Relaxed point defects in Lu2Ru2O7 (Fd-3m)

Each is one defect in a periodic cell, named by the atoms that it adds and removes. Nearby atoms may have rearranged, and its site needn't be the most stable one. Unless it was free, the lattice is the bulk crystal's, which may come from another functional.

One O vacancy (Lu16O55Ru16), relaxed in r2SCAN+U:
87
Lattice="-10.0645 0 0 0 10.0645 0 15.0967 -15.0967 -10.0606" pbc="T T T"
Ru 10.075 -15.089 -10.057
Ru 12.58 -12.579 -10.053
Ru 5.033 -10.066 -10.053
Ru 7.538 -7.556 -10.057
O 3.774 -11.323 -9.16
O 8.807 -6.29 -9.147
O 11.329 -11.655 -8.801
O 6.284 -10.99 -8.801
O 4.096 -8.813 -8.8
O 8.446 -8.816 -8.803
O 11.309 -8.791 -8.793
O 6.284 -6.666 -8.803
O 11.33 -5.915 -8.803
O 3.452 -3.767 -8.8
O 6.304 -3.789 -8.793
O 9.167 -3.765 -8.803
O 8.807 -11.323 -8.455
O 3.774 -6.29 -8.459
Lu 2.512 -10.05 -7.551
Ru 7.541 -10.1 -7.56
Ru 5.001 -7.551 -7.562
Ru 2.548 -5.03 -7.562
Lu 5.037 -2.53 -7.551
Ru 10.072 -2.481 -7.56
Lu 10.051 -7.547 -7.541
Lu 7.562 -5.034 -7.541
O 6.249 -8.846 -6.669
O 1.3 -3.734 -6.669
O 8.795 -9.171 -6.321
O 3.748 -8.442 -6.267
O 1.635 -6.283 -6.326
O 5.914 -6.297 -6.326
O 3.801 -4.138 -6.267
O 8.818 -3.41 -6.321
O 3.774 -1.258 -6.307
O 6.663 -1.283 -6.267
O 0.885 -1.233 -6.267
O 8.807 -6.29 -6.207
O 1.23 -8.78 -5.917
O 6.319 -3.8 -5.917
Lu 7.44 -7.658 -5.178
Lu 0.109 -4.922 -5.178
Ru 2.483 -7.521 -5.017
Ru 5.066 -5.06 -5.017
Ru -2.498 -2.542 -5.021
Lu 2.561 -2.491 -5.001
Ru -0.018 0.026 -5.021
Lu 4.988 -0.025 -5.001
O -1.258 -1.258 -4.122
O 3.774 3.774 -4.115
O -1.502 -3.909 -3.83
O 4.162 -3.796 -3.766
O 1.297 -3.738 -3.783
O -3.747 -1.655 -3.76
O 1.232 -0.861 -3.76
O -3.813 1.222 -3.784
O 3.387 1.28 -3.766
O -1.013 1.394 -3.83
O 1.13 3.515 -3.835
O -3.646 4.033 -3.834
O 3.774 -1.258 -3.416
Ru -5.015 -2.529 -2.498
Lu 0.002 -2.532 -2.511
Lu -2.518 0.016 -2.511
Ru 2.499 0.013 -2.498
Lu -5.026 2.507 -2.509
Ru -0.08 2.596 -2.529
Ru -2.436 4.953 -2.529
Lu 2.511 5.042 -2.509
O 1.302 1.216 -1.576
O -3.818 6.332 -1.576
O -1.258 -1.258 -1.267
O 1.607 -1.301 -1.273
O -4.123 -1.215 -1.273
O -6.252 0.918 -1.268
O -1.262 1.601 -1.253
O -6.29 3.774 -1.262
O -3.413 3.77 -1.258
O 0.897 3.779 -1.258
O -1.254 5.948 -1.253
O -6.329 6.63 -1.268
O -3.765 1.268 -0.891
O 1.249 6.28 -0.891
Lu 0.023 0.001 -0.03
Lu -7.542 2.485 -0.027
Lu -5.038 5.063 -0.027
Lu -2.539 7.547 -0.03
